Relaxed structures from a DFT study of an adlayer of EtCp on Ir(111)

They can include metastable forms and reference structures, such as a clean host or a free molecule. Learned potentials proposed many of the starting structures, and made any amorphous part.

A slab (C7H9Ir150), relaxed in rev-vdW-DF2 with the first 100 atoms held:
166
Lattice="13.643 0 0 -6.8215 11.8152 0 0 0 32.5" pbc="T T F"
Ir 1.364 0.788 6
Ir 4.093 0.788 6
Ir 6.821 0.788 6
Ir 9.55 0.788 6
Ir 12.279 0.788 6
Ir 0 3.151 6
Ir 2.729 3.151 6
Ir 5.457 3.151 6
Ir 8.186 3.151 6
Ir 10.914 3.151 6
Ir -1.364 5.514 6
Ir 1.364 5.514 6
Ir 4.093 5.514 6
Ir 6.822 5.514 6
Ir 9.55 5.514 6
Ir -2.729 7.877 6
Ir 0 7.877 6
Ir 2.729 7.877 6
Ir 5.457 7.877 6
Ir 8.186 7.877 6
Ir -4.093 10.24 6
Ir -1.364 10.24 6
Ir 1.364 10.24 6
Ir 4.093 10.24 6
Ir 6.822 10.24 6
Ir 0 0 8.228
Ir 2.729 0 8.228
Ir 5.457 0 8.228
Ir 8.186 0 8.228
Ir 10.914 0 8.228
Ir -1.364 2.363 8.228
Ir 1.364 2.363 8.228
Ir 4.093 2.363 8.228
Ir 6.822 2.363 8.228
Ir 9.55 2.363 8.228
Ir -2.729 4.726 8.228
Ir 0 4.726 8.228
Ir 2.729 4.726 8.228
Ir 5.457 4.726 8.228
Ir 8.186 4.726 8.228
Ir -4.093 7.089 8.228
Ir -1.364 7.089 8.228
Ir 1.364 7.089 8.228
Ir 4.093 7.089 8.228
Ir 6.821 7.089 8.228
Ir -5.457 9.452 8.228
Ir -2.729 9.452 8.228
Ir 0 9.452 8.228
Ir 2.729 9.452 8.228
Ir 5.457 9.452 8.228
Ir 0 1.575 10.456
Ir 2.729 1.575 10.456
Ir 5.457 1.575 10.456
Ir 8.186 1.575 10.456
Ir 10.914 1.575 10.456
Ir -1.364 3.938 10.456
Ir 1.364 3.938 10.456
Ir 4.093 3.938 10.456
Ir 6.822 3.938 10.456
Ir 9.55 3.938 10.456
Ir -2.729 6.301 10.456
Ir 0 6.301 10.456
Ir 2.729 6.301 10.456
Ir 5.457 6.301 10.456
Ir 8.186 6.301 10.456
Ir -4.093 8.665 10.456
Ir -1.364 8.665 10.456
Ir 1.364 8.665 10.456
Ir 4.093 8.665 10.456
Ir 6.821 8.665 10.456
Ir -5.457 11.027 10.456
Ir -2.729 11.027 10.456
Ir 0 11.027 10.456
Ir 2.729 11.027 10.456
Ir 5.457 11.027 10.456
Ir 1.364 0.788 12.684
Ir 4.093 0.788 12.684
Ir 6.821 0.788 12.684
Ir 9.55 0.788 12.684
Ir 12.279 0.788 12.684
Ir 0 3.151 12.684
Ir 2.729 3.151 12.684
Ir 5.457 3.151 12.684
Ir 8.186 3.151 12.684
Ir 10.914 3.151 12.684
Ir -1.364 5.514 12.684
Ir 1.364 5.514 12.684
Ir 4.093 5.514 12.684
Ir 6.822 5.514 12.684
Ir 9.55 5.514 12.684
Ir -2.729 7.877 12.684
Ir 0 7.877 12.684
Ir 2.729 7.877 12.684
Ir 5.457 7.877 12.684
Ir 8.186 7.877 12.684
Ir -4.093 10.24 12.684
Ir -1.364 10.24 12.684
Ir 1.364 10.24 12.684
Ir 4.093 10.24 12.684
Ir 6.822 10.24 12.684
Ir 2.731 0.001 14.899
Ir 5.465 0.002 14.898
Ir 8.193 0.011 14.912
Ir 10.915 0.023 14.927
Ir 13.64 0.003 14.897
Ir 1.362 2.363 14.901
Ir 4.099 2.362 14.9
Ir 6.835 2.361 14.912
Ir 9.555 2.364 14.927
Ir 12.262 2.357 14.916
Ir -0.007 4.721 14.907
Ir 2.732 4.725 14.895
Ir 5.466 4.721 14.903
Ir 8.203 4.718 14.922
Ir 10.905 4.712 14.915
Ir -1.364 7.085 14.9
Ir 1.366 7.09 14.894
Ir 4.097 7.087 14.894
Ir 6.825 7.086 14.899
Ir 9.554 7.081 14.898
Ir -5.456 9.451 14.898
Ir -2.726 9.451 14.9
Ir 0.004 9.455 14.9
Ir 2.729 9.458 14.903
Ir 5.457 9.455 14.903
Ir 0.025 1.567 17.077
Ir 2.728 1.576 17.087
Ir 5.442 1.571 17.082
Ir 1.373 3.941 17.083
Ir 4.089 3.94 17.085
Ir -1.324 3.959 17.062
Ir 6.784 3.959 17.065
Ir -2.723 6.333 17.079
Ir 0.006 6.306 17.084
Ir 2.729 6.301 17.082
Ir 5.451 6.307 17.084
Ir 8.182 6.33 17.08
Ir -4.092 8.669 17.084
Ir -1.363 8.666 17.087
Ir 1.361 8.656 17.085
Ir 4.093 8.651 17.082
Ir 6.823 8.664 17.088
Ir -5.448 11.025 17.082
Ir -2.729 11.028 17.082
Ir -0.014 11.015 17.085
Ir 2.725 10.983 17.068
Ir 5.48 11.014 17.082
Ir 8.163 1.556 17.157
Ir 10.931 1.546 17.306
Ir 9.543 3.969 17.253
C 8.672 1.877 19.201
C 11.001 2.39 19.339
C 8.848 3.359 19.263
C 10.249 3.674 19.309
C 10.056 1.302 19.351
H 5.39 11.19 19.474
H 8.066 4.015 19.65
H 2.841 11.016 19.575
H 10.66 4.588 19.738
H 7.888 1.44 19.833
H 11.998 2.331 19.777
C 10.217 0.006 20.106
C 4.813 11.366 20.407
H 12.192 0.295 20.996
H 4.806 10.418 20.962
H 9.668 0.143 21.059

A slab (C7H9Ir150), relaxed in rev-vdW-DF2 with the first 100 atoms held:
166
Lattice="13.643 0 0 -6.8215 11.8152 0 0 0 32.5" pbc="T T F"
Ir 1.364 0.788 6
Ir 4.093 0.788 6
Ir 6.821 0.788 6
Ir 9.55 0.788 6
Ir 12.279 0.788 6
Ir 0 3.151 6
Ir 2.729 3.151 6
Ir 5.457 3.151 6
Ir 8.186 3.151 6
Ir 10.914 3.151 6
Ir -1.364 5.514 6
Ir 1.364 5.514 6
Ir 4.093 5.514 6
Ir 6.822 5.514 6
Ir 9.55 5.514 6
Ir -2.729 7.877 6
Ir 0 7.877 6
Ir 2.729 7.877 6
Ir 5.457 7.877 6
Ir 8.186 7.877 6
Ir -4.093 10.24 6
Ir -1.364 10.24 6
Ir 1.364 10.24 6
Ir 4.093 10.24 6
Ir 6.822 10.24 6
Ir 0 0 8.228
Ir 2.729 0 8.228
Ir 5.457 0 8.228
Ir 8.186 0 8.228
Ir 10.914 0 8.228
Ir -1.364 2.363 8.228
Ir 1.364 2.363 8.228
Ir 4.093 2.363 8.228
Ir 6.822 2.363 8.228
Ir 9.55 2.363 8.228
Ir -2.729 4.726 8.228
Ir 0 4.726 8.228
Ir 2.729 4.726 8.228
Ir 5.457 4.726 8.228
Ir 8.186 4.726 8.228
Ir -4.093 7.089 8.228
Ir -1.364 7.089 8.228
Ir 1.364 7.089 8.228
Ir 4.093 7.089 8.228
Ir 6.821 7.089 8.228
Ir -5.457 9.452 8.228
Ir -2.729 9.452 8.228
Ir 0 9.452 8.228
Ir 2.729 9.452 8.228
Ir 5.457 9.452 8.228
Ir 0 1.575 10.456
Ir 2.729 1.575 10.456
Ir 5.457 1.575 10.456
Ir 8.186 1.575 10.456
Ir 10.914 1.575 10.456
Ir -1.364 3.938 10.456
Ir 1.364 3.938 10.456
Ir 4.093 3.938 10.456
Ir 6.822 3.938 10.456
Ir 9.55 3.938 10.456
Ir -2.729 6.301 10.456
Ir 0 6.301 10.456
Ir 2.729 6.301 10.456
Ir 5.457 6.301 10.456
Ir 8.186 6.301 10.456
Ir -4.093 8.665 10.456
Ir -1.364 8.665 10.456
Ir 1.364 8.665 10.456
Ir 4.093 8.665 10.456
Ir 6.821 8.665 10.456
Ir -5.457 11.027 10.456
Ir -2.729 11.027 10.456
Ir 0 11.027 10.456
Ir 2.729 11.027 10.456
Ir 5.457 11.027 10.456
Ir 1.364 0.788 12.684
Ir 4.093 0.788 12.684
Ir 6.821 0.788 12.684
Ir 9.55 0.788 12.684
Ir 12.279 0.788 12.684
Ir 0 3.151 12.684
Ir 2.729 3.151 12.684
Ir 5.457 3.151 12.684
Ir 8.186 3.151 12.684
Ir 10.914 3.151 12.684
Ir -1.364 5.514 12.684
Ir 1.364 5.514 12.684
Ir 4.093 5.514 12.684
Ir 6.822 5.514 12.684
Ir 9.55 5.514 12.684
Ir -2.729 7.877 12.684
Ir 0 7.877 12.684
Ir 2.729 7.877 12.684
Ir 5.457 7.877 12.684
Ir 8.186 7.877 12.684
Ir -4.093 10.24 12.684
Ir -1.364 10.24 12.684
Ir 1.364 10.24 12.684
Ir 4.093 10.24 12.684
Ir 6.822 10.24 12.684
Ir 0.006 0.014 14.913
Ir 2.726 0.017 14.916
Ir 5.454 0.001 14.898
Ir 8.189 -0.001 14.898
Ir 10.924 0.001 14.896
Ir -1.343 2.348 14.928
Ir 1.366 2.358 14.928
Ir 4.08 2.353 14.922
Ir 6.821 2.363 14.9
Ir 9.556 2.361 14.901
Ir -2.721 4.721 14.902
Ir 0.01 4.715 14.912
Ir 2.724 4.714 14.913
Ir 5.452 4.722 14.905
Ir 8.188 4.724 14.895
Ir -4.09 7.087 14.894
Ir -1.36 7.084 14.9
Ir 1.368 7.081 14.898
Ir 4.093 7.085 14.9
Ir 6.822 7.087 14.896
Ir 0.002 9.45 14.9
Ir 2.731 9.45 14.9
Ir -5.457 9.46 14.908
Ir -2.729 9.454 14.9
Ir 5.461 9.453 14.902
Ir 5.484 1.565 17.079
Ir 8.187 1.575 17.088
Ir 10.89 1.562 17.08
Ir 6.832 3.941 17.084
Ir 9.542 3.942 17.081
Ir -1.397 3.963 17.064
Ir 4.133 3.961 17.069
Ir -2.734 6.306 17.084
Ir -0.001 6.318 17.082
Ir 2.733 6.319 17.087
Ir 5.462 6.305 17.086
Ir 8.188 6.301 17.083
Ir -4.091 8.657 17.082
Ir -1.364 8.663 17.087
Ir 1.365 8.664 17.082
Ir 4.093 8.663 17.087
Ir 6.82 8.655 17.085
Ir -5.46 10.981 17.062
Ir -2.704 11.008 17.075
Ir 0.005 11.024 17.084
Ir 2.726 11.024 17.084
Ir 5.434 11.011 17.082
Ir 1.359 3.967 17.161
Ir -0.03 1.574 17.289
Ir 2.763 1.569 17.258
C 1.371 3.356 19.205
C 0.668 1.075 19.323
C 2.155 1.096 19.308
C 0.188 2.434 19.329
C 2.572 2.471 19.27
H -1.426 3.825 19.641
H 2.746 0.286 19.738
H 3.527 2.826 19.66
H 0.114 0.243 19.762
H 1.375 4.254 19.835
H 11.787 2.132 19.909
C -1.053 2.87 20.065
C -0.778 3.049 21.565
H -0.014 3.819 21.748
H -0.428 2.108 22.014
H -1.696 3.355 22.084

A slab (C7H9Ir150), relaxed in rev-vdW-DF2 with the first 100 atoms held:
166
Lattice="13.643 0 0 -6.8215 11.8152 0 0 0 32.5" pbc="T T F"
Ir 1.364 0.788 6
Ir 4.093 0.788 6
Ir 6.821 0.788 6
Ir 9.55 0.788 6
Ir 12.279 0.788 6
Ir 0 3.151 6
Ir 2.729 3.151 6
Ir 5.457 3.151 6
Ir 8.186 3.151 6
Ir 10.914 3.151 6
Ir -1.364 5.514 6
Ir 1.364 5.514 6
Ir 4.093 5.514 6
Ir 6.822 5.514 6
Ir 9.55 5.514 6
Ir -2.729 7.877 6
Ir 0 7.877 6
Ir 2.729 7.877 6
Ir 5.457 7.877 6
Ir 8.186 7.877 6
Ir -4.093 10.24 6
Ir -1.364 10.24 6
Ir 1.364 10.24 6
Ir 4.093 10.24 6
Ir 6.822 10.24 6
Ir 0 0 8.228
Ir 2.729 0 8.228
Ir 5.457 0 8.228
Ir 8.186 0 8.228
Ir 10.914 0 8.228
Ir -1.364 2.363 8.228
Ir 1.364 2.363 8.228
Ir 4.093 2.363 8.228
Ir 6.822 2.363 8.228
Ir 9.55 2.363 8.228
Ir -2.729 4.726 8.228
Ir 0 4.726 8.228
Ir 2.729 4.726 8.228
Ir 5.457 4.726 8.228
Ir 8.186 4.726 8.228
Ir -4.093 7.089 8.228
Ir -1.364 7.089 8.228
Ir 1.364 7.089 8.228
Ir 4.093 7.089 8.228
Ir 6.821 7.089 8.228
Ir -5.457 9.452 8.228
Ir -2.729 9.452 8.228
Ir 0 9.452 8.228
Ir 2.729 9.452 8.228
Ir 5.457 9.452 8.228
Ir 0 1.575 10.456
Ir 2.729 1.575 10.456
Ir 5.457 1.575 10.456
Ir 8.186 1.575 10.456
Ir 10.914 1.575 10.456
Ir -1.364 3.938 10.456
Ir 1.364 3.938 10.456
Ir 4.093 3.938 10.456
Ir 6.822 3.938 10.456
Ir 9.55 3.938 10.456
Ir -2.729 6.301 10.456
Ir 0 6.301 10.456
Ir 2.729 6.301 10.456
Ir 5.457 6.301 10.456
Ir 8.186 6.301 10.456
Ir -4.093 8.665 10.456
Ir -1.364 8.665 10.456
Ir 1.364 8.665 10.456
Ir 4.093 8.665 10.456
Ir 6.821 8.665 10.456
Ir -5.457 11.027 10.456
Ir -2.729 11.027 10.456
Ir 0 11.027 10.456
Ir 2.729 11.027 10.456
Ir 5.457 11.027 10.456
Ir 1.364 0.788 12.684
Ir 4.093 0.788 12.684
Ir 6.821 0.788 12.684
Ir 9.55 0.788 12.684
Ir 12.279 0.788 12.684
Ir 0 3.151 12.684
Ir 2.729 3.151 12.684
Ir 5.457 3.151 12.684
Ir 8.186 3.151 12.684
Ir 10.914 3.151 12.684
Ir -1.364 5.514 12.684
Ir 1.364 5.514 12.684
Ir 4.093 5.514 12.684
Ir 6.822 5.514 12.684
Ir 9.55 5.514 12.684
Ir -2.729 7.877 12.684
Ir 0 7.877 12.684
Ir 2.729 7.877 12.684
Ir 5.457 7.877 12.684
Ir 8.186 7.877 12.684
Ir -4.093 10.24 12.684
Ir -1.364 10.24 12.684
Ir 1.364 10.24 12.684
Ir 4.093 10.24 12.684
Ir 6.822 10.24 12.684
Ir 0.008 0.011 14.914
Ir 2.731 0.018 14.923
Ir 5.454 0.003 14.898
Ir 8.188 0 14.9
Ir 10.922 0.001 14.899
Ir -1.349 2.36 14.913
Ir 1.369 2.364 14.923
Ir 4.076 2.356 14.918
Ir 6.82 2.363 14.901
Ir 9.556 2.362 14.899
Ir -2.72 4.721 14.903
Ir 0.019 4.718 14.923
Ir 2.718 4.713 14.917
Ir 5.451 4.722 14.906
Ir 8.19 4.725 14.895
Ir -4.089 7.088 14.897
Ir -1.361 7.085 14.901
Ir 1.368 7.081 14.899
Ir 4.094 7.085 14.901
Ir 6.824 7.09 14.896
Ir -5.456 9.458 14.905
Ir -2.729 9.453 14.901
Ir 0.002 9.451 14.899
Ir 2.731 9.451 14.9
Ir 5.461 9.454 14.899
Ir 5.485 1.564 17.077
Ir 8.187 1.576 17.087
Ir 10.9 1.571 17.081
Ir 6.83 3.941 17.082
Ir 9.547 3.94 17.085
Ir -1.401 3.959 17.067
Ir 4.135 3.963 17.061
Ir -2.735 6.306 17.084
Ir -0.003 6.329 17.082
Ir 2.734 6.332 17.081
Ir 5.465 6.307 17.084
Ir 8.187 6.3 17.083
Ir -4.09 8.654 17.085
Ir -1.363 8.665 17.088
Ir 1.366 8.669 17.084
Ir 4.094 8.666 17.087
Ir 6.82 8.659 17.085
Ir -5.456 10.981 17.07
Ir -2.707 11.011 17.081
Ir 0.006 11.025 17.084
Ir 2.729 11.027 17.082
Ir 5.445 11.014 17.084
Ir -0.027 1.558 17.156
Ir 2.749 1.551 17.265
Ir 1.356 3.967 17.261
C 0.456 1.838 19.22
C 1.85 1.276 19.266
C 2.816 2.338 19.313
C 0.669 3.326 19.262
C 2.072 3.629 19.311
H 2.035 0.277 19.668
H -0.103 3.988 19.662
H 3.809 2.248 19.755
H 2.492 4.533 19.753
H 12.979 0.175 19.996
H 12.097 1.701 19.989
C -0.559 1.255 20.195
C -0.166 1.491 21.66
H 0.803 1.027 21.897
H -0.091 2.564 21.888
H 12.725 1.056 22.333

A slab (C7H9Ir150), relaxed in rev-vdW-DF2 with the first 100 atoms held:
166
Lattice="13.643 0 0 -6.8215 11.8152 0 0 0 32.5" pbc="T T F"
Ir 1.364 0.788 6
Ir 4.093 0.788 6
Ir 6.821 0.788 6
Ir 9.55 0.788 6
Ir 12.279 0.788 6
Ir 0 3.151 6
Ir 2.729 3.151 6
Ir 5.457 3.151 6
Ir 8.186 3.151 6
Ir 10.914 3.151 6
Ir -1.364 5.514 6
Ir 1.364 5.514 6
Ir 4.093 5.514 6
Ir 6.822 5.514 6
Ir 9.55 5.514 6
Ir -2.729 7.877 6
Ir 0 7.877 6
Ir 2.729 7.877 6
Ir 5.457 7.877 6
Ir 8.186 7.877 6
Ir -4.093 10.24 6
Ir -1.364 10.24 6
Ir 1.364 10.24 6
Ir 4.093 10.24 6
Ir 6.822 10.24 6
Ir 0 0 8.228
Ir 2.729 0 8.228
Ir 5.457 0 8.228
Ir 8.186 0 8.228
Ir 10.914 0 8.228
Ir -1.364 2.363 8.228
Ir 1.364 2.363 8.228
Ir 4.093 2.363 8.228
Ir 6.822 2.363 8.228
Ir 9.55 2.363 8.228
Ir -2.729 4.726 8.228
Ir 0 4.726 8.228
Ir 2.729 4.726 8.228
Ir 5.457 4.726 8.228
Ir 8.186 4.726 8.228
Ir -4.093 7.089 8.228
Ir -1.364 7.089 8.228
Ir 1.364 7.089 8.228
Ir 4.093 7.089 8.228
Ir 6.821 7.089 8.228
Ir -5.457 9.452 8.228
Ir -2.729 9.452 8.228
Ir 0 9.452 8.228
Ir 2.729 9.452 8.228
Ir 5.457 9.452 8.228
Ir 0 1.575 10.456
Ir 2.729 1.575 10.456
Ir 5.457 1.575 10.456
Ir 8.186 1.575 10.456
Ir 10.914 1.575 10.456
Ir -1.364 3.938 10.456
Ir 1.364 3.938 10.456
Ir 4.093 3.938 10.456
Ir 6.822 3.938 10.456
Ir 9.55 3.938 10.456
Ir -2.729 6.301 10.456
Ir 0 6.301 10.456
Ir 2.729 6.301 10.456
Ir 5.457 6.301 10.456
Ir 8.186 6.301 10.456
Ir -4.093 8.665 10.456
Ir -1.364 8.665 10.456
Ir 1.364 8.665 10.456
Ir 4.093 8.665 10.456
Ir 6.821 8.665 10.456
Ir -5.457 11.027 10.456
Ir -2.729 11.027 10.456
Ir 0 11.027 10.456
Ir 2.729 11.027 10.456
Ir 5.457 11.027 10.456
Ir 1.364 0.788 12.684
Ir 4.093 0.788 12.684
Ir 6.821 0.788 12.684
Ir 9.55 0.788 12.684
Ir 12.279 0.788 12.684
Ir 0 3.151 12.684
Ir 2.729 3.151 12.684
Ir 5.457 3.151 12.684
Ir 8.186 3.151 12.684
Ir 10.914 3.151 12.684
Ir -1.364 5.514 12.684
Ir 1.364 5.514 12.684
Ir 4.093 5.514 12.684
Ir 6.822 5.514 12.684
Ir 9.55 5.514 12.684
Ir -2.729 7.877 12.684
Ir 0 7.877 12.684
Ir 2.729 7.877 12.684
Ir 5.457 7.877 12.684
Ir 8.186 7.877 12.684
Ir -4.093 10.24 12.684
Ir -1.364 10.24 12.684
Ir 1.364 10.24 12.684
Ir 4.093 10.24 12.684
Ir 6.822 10.24 12.684
Ir 8.188 0 14.894
Ir 10.919 -0.001 14.896
Ir -1.364 2.364 14.9
Ir 1.366 2.362 14.899
Ir 4.096 2.362 14.9
Ir 6.826 2.366 14.902
Ir 9.552 2.369 14.904
Ir -2.725 4.745 14.922
Ir -0.003 4.729 14.898
Ir 2.731 4.726 14.899
Ir 5.466 4.727 14.9
Ir 8.195 4.737 14.913
Ir -4.089 7.09 14.926
Ir -1.381 7.083 14.918
Ir 1.362 7.089 14.901
Ir 4.098 7.088 14.899
Ir 6.838 7.085 14.914
Ir -5.438 9.443 14.924
Ir -2.738 9.439 14.915
Ir -0.006 9.448 14.907
Ir 5.466 9.447 14.903
Ir 2.732 9.451 14.895
Ir -6.818 11.811 14.901
Ir -4.09 11.807 14.898
Ir -1.364 11.811 14.9
Ir 0.001 1.575 17.088
Ir 2.73 1.579 17.084
Ir 5.457 1.574 17.087
Ir 8.187 1.567 17.084
Ir 10.917 1.564 17.085
Ir -1.344 3.922 17.081
Ir 1.37 3.936 17.083
Ir 4.089 3.938 17.082
Ir 6.808 3.925 17.086
Ir 9.556 3.892 17.067
Ir 0.026 6.29 17.077
Ir 2.729 6.302 17.087
Ir 5.44 6.301 17.081
Ir -1.323 8.689 17.061
Ir 1.372 8.667 17.082
Ir 4.089 8.666 17.084
Ir 6.784 8.684 17.067
Ir 0.007 11.033 17.084
Ir 2.729 11.027 17.082
Ir 5.451 11.032 17.084
Ir -5.46 11.055 17.082
Ir -2.724 11.057 17.08
Ir 8.153 6.281 17.166
Ir -2.71 6.275 17.27
Ir -4.103 8.692 17.259
C 8.65 6.566 19.232
C 10.048 6.009 19.274
C -2.633 7.076 19.313
C 8.862 8.057 19.255
C -3.379 8.364 19.307
H 6.945 4.176 19.437
H 10.247 5.016 19.68
H 8.089 8.714 19.66
H -2.963 9.271 19.747
H -1.638 6.99 19.751
H 6.691 6.574 20.103
C 7.655 6.064 20.276
C 7.435 4.561 20.358
H 8.37 3.996 20.485
H 6.768 4.312 21.197
H 8.021 6.421 21.26

A slab (C7H9Ir150), relaxed in rev-vdW-DF2 with the first 100 atoms held:
166
Lattice="13.643 0 0 -6.8215 11.8152 0 0 0 32.5" pbc="T T F"
Ir 1.364 0.788 6
Ir 4.093 0.788 6
Ir 6.821 0.788 6
Ir 9.55 0.788 6
Ir 12.279 0.788 6
Ir 0 3.151 6
Ir 2.729 3.151 6
Ir 5.457 3.151 6
Ir 8.186 3.151 6
Ir 10.914 3.151 6
Ir -1.364 5.514 6
Ir 1.364 5.514 6
Ir 4.093 5.514 6
Ir 6.822 5.514 6
Ir 9.55 5.514 6
Ir -2.729 7.877 6
Ir 0 7.877 6
Ir 2.729 7.877 6
Ir 5.457 7.877 6
Ir 8.186 7.877 6
Ir -4.093 10.24 6
Ir -1.364 10.24 6
Ir 1.364 10.24 6
Ir 4.093 10.24 6
Ir 6.822 10.24 6
Ir 0 0 8.228
Ir 2.729 0 8.228
Ir 5.457 0 8.228
Ir 8.186 0 8.228
Ir 10.914 0 8.228
Ir -1.364 2.363 8.228
Ir 1.364 2.363 8.228
Ir 4.093 2.363 8.228
Ir 6.822 2.363 8.228
Ir 9.55 2.363 8.228
Ir -2.729 4.726 8.228
Ir 0 4.726 8.228
Ir 2.729 4.726 8.228
Ir 5.457 4.726 8.228
Ir 8.186 4.726 8.228
Ir -4.093 7.089 8.228
Ir -1.364 7.089 8.228
Ir 1.364 7.089 8.228
Ir 4.093 7.089 8.228
Ir 6.821 7.089 8.228
Ir -5.457 9.452 8.228
Ir -2.729 9.452 8.228
Ir 0 9.452 8.228
Ir 2.729 9.452 8.228
Ir 5.457 9.452 8.228
Ir 0 1.575 10.456
Ir 2.729 1.575 10.456
Ir 5.457 1.575 10.456
Ir 8.186 1.575 10.456
Ir 10.914 1.575 10.456
Ir -1.364 3.938 10.456
Ir 1.364 3.938 10.456
Ir 4.093 3.938 10.456
Ir 6.822 3.938 10.456
Ir 9.55 3.938 10.456
Ir -2.729 6.301 10.456
Ir 0 6.301 10.456
Ir 2.729 6.301 10.456
Ir 5.457 6.301 10.456
Ir 8.186 6.301 10.456
Ir -4.093 8.665 10.456
Ir -1.364 8.665 10.456
Ir 1.364 8.665 10.456
Ir 4.093 8.665 10.456
Ir 6.821 8.665 10.456
Ir -5.457 11.027 10.456
Ir -2.729 11.027 10.456
Ir 0 11.027 10.456
Ir 2.729 11.027 10.456
Ir 5.457 11.027 10.456
Ir 1.364 0.788 12.684
Ir 4.093 0.788 12.684
Ir 6.821 0.788 12.684
Ir 9.55 0.788 12.684
Ir 12.279 0.788 12.684
Ir 0 3.151 12.684
Ir 2.729 3.151 12.684
Ir 5.457 3.151 12.684
Ir 8.186 3.151 12.684
Ir 10.914 3.151 12.684
Ir -1.364 5.514 12.684
Ir 1.364 5.514 12.684
Ir 4.093 5.514 12.684
Ir 6.822 5.514 12.684
Ir 9.55 5.514 12.684
Ir -2.729 7.877 12.684
Ir 0 7.877 12.684
Ir 2.729 7.877 12.684
Ir 5.457 7.877 12.684
Ir 8.186 7.877 12.684
Ir -4.093 10.24 12.684
Ir -1.364 10.24 12.684
Ir 1.364 10.24 12.684
Ir 4.093 10.24 12.684
Ir 6.822 10.24 12.684
Ir 2.733 0 14.894
Ir 1.366 2.364 14.896
Ir 4.097 2.362 14.897
Ir 6.825 2.359 14.901
Ir 9.553 2.354 14.899
Ir 12.279 2.359 14.901
Ir -2.726 4.725 14.9
Ir 0.004 4.728 14.899
Ir 2.73 4.732 14.905
Ir 5.457 4.728 14.901
Ir 8.188 4.724 14.898
Ir -4.09 7.09 14.9
Ir -1.356 7.09 14.898
Ir 1.373 7.098 14.911
Ir 4.095 7.108 14.924
Ir 6.818 7.091 14.896
Ir 5.436 9.443 14.921
Ir -2.723 9.452 14.899
Ir 0.013 9.45 14.912
Ir 2.733 9.453 14.924
Ir 8.184 9.452 14.9
Ir -1.356 11.811 14.903
Ir 1.383 11.807 14.925
Ir 4.081 11.8 14.916
Ir 6.816 11.811 14.906
Ir 0.007 1.581 17.085
Ir 2.729 1.574 17.082
Ir 5.451 1.581 17.085
Ir 8.183 1.602 17.083
Ir 10.92 1.604 17.082
Ir -1.363 3.939 17.087
Ir 1.363 3.933 17.086
Ir 4.095 3.928 17.085
Ir 6.823 3.939 17.089
Ir 9.551 3.942 17.084
Ir -2.729 6.302 17.082
Ir -0.013 6.287 17.084
Ir 2.731 6.256 17.071
Ir 5.476 6.285 17.08
Ir 8.194 6.298 17.082
Ir 1.334 8.649 17.14
Ir -4.093 8.665 17.087
Ir -1.381 8.659 17.081
Ir 6.849 8.657 17.07
Ir -5.449 11.03 17.081
Ir -2.733 11.029 17.085
Ir -0.037 11.05 17.066
Ir 5.495 11.052 17.061
Ir 4.119 8.639 17.305
Ir 2.73 11.052 17.268
C 1.794 8.951 19.19
C 3.157 8.355 19.293
C 2.014 10.427 19.268
C 3.425 10.695 19.323
C 4.157 9.387 19.396
H 3.304 7.346 19.68
H 6.062 7.279 19.703
H 6.231 9.85 19.748
H 1.253 11.102 19.661
H 1 8.517 19.809
H 3.854 11.596 19.767
C 5.412 9.296 20.239
C 5.865 7.886 20.603
H 5.112 7.361 21.209
H 6.798 7.925 21.182
H 5.193 9.854 21.17
